Monoclinic BaHfBi2O8 from first principles

This crystal was derived from BaHfAs2O8 (C2/m; itself a constructed crystal) by replacing As by Bi.

How was it computed?
The geometry is from HSE06 (VASP, 520 eV cutoff) under symmetry constraints. Values from r2SCAN (VASP) and the machine-learned potential MACE-MPA-0 follow a separate relaxation.

Computing times, on virtual CPUs of a shared Intel Xeon server
Method | k-points | One run
HSE06 (VASP) | 3×3×2 | 6.7 min on 16 CPUs
r2SCAN (VASP) | 5×5×3 | 7.1 min on 1 CPU
LAK (VASP) | 5×5×3 | 7.6 min on 1 CPU
mBEEF (VASP) | 5×5×3 | 2.9 min on 4 CPUs
r2SCAN0 (VASP) | 3×3×2 | 7 min on 12 CPUs
MACE-MPA-0 | n/a | under 1 s on 1 CPU
One run is the wall time to compute the 12-atom cell from scratch, at fixed geometry with those k-points, plus any analysis of its bands, orbitals and charges, which differs between methods. Semilocal runs correct the energies, forces and stresses of HSE06 (VASP) for a coarse k-mesh, and a single run's time leaves them out.

The cell's proportions changed by 41% as it relaxed. A machine-learned potential finds that this structure, once disturbed, distorts and gains at least 94 meV per atom. Spin-orbit coupling is left out of the properties listed below, though the crystal holds Bi. The HSE06 k-mesh is coarse, which can put its gap about 0.05 eV off.

What does the calculation predict?
Method | Band gap (eV) | Formation energy (eV/atom) | Volume per atom (Å³) | Bulk modulus (GPa)
HSE06 | 2.18 | −1.749 | 16.00 | n/a
r2SCAN | 0.87 | −1.913 | 15.88 | n/a
MACE-MPA-0 | n/a | −1.877 | 16.60 | 50

In HSE06 the gap is direct; the valence edge is mainly O p; the conduction edge is mainly O p and Bi s. r2SCAN0 typically makes a semiconductor's gap 0.7 eV too wide. The hybrid r2SCAN0 in the program VASP disagrees on the band gap, giving 3.17 eV.

What is known of its stability?
At 0 K, MACE-MPA-0 finds it unstable, with imaginary vibration in a supercell of 48 atoms (down to 46i cm⁻¹).

Where are the atoms?
data_BaHfBi2O8
_symmetry_space_group_name_H-M 'C2/m'
_symmetry_Int_Tables_number 12
_cell_length_a 8.094
_cell_length_b 6.593
_cell_length_c 7.376
_cell_angle_alpha 90
_cell_angle_beta 102.68
_cell_angle_gamma 90
loop_
_atom_site_label
_atom_site_fract_x
_atom_site_fract_y
_atom_site_fract_z
O1 0.2572 0 0.54
O2 0.6616 0 0.0072
O3 0.0201 0.217 0.7105
Bi1 0.5522 0 0.237
Ba1 0 0 0
Hf1 0 0 0.5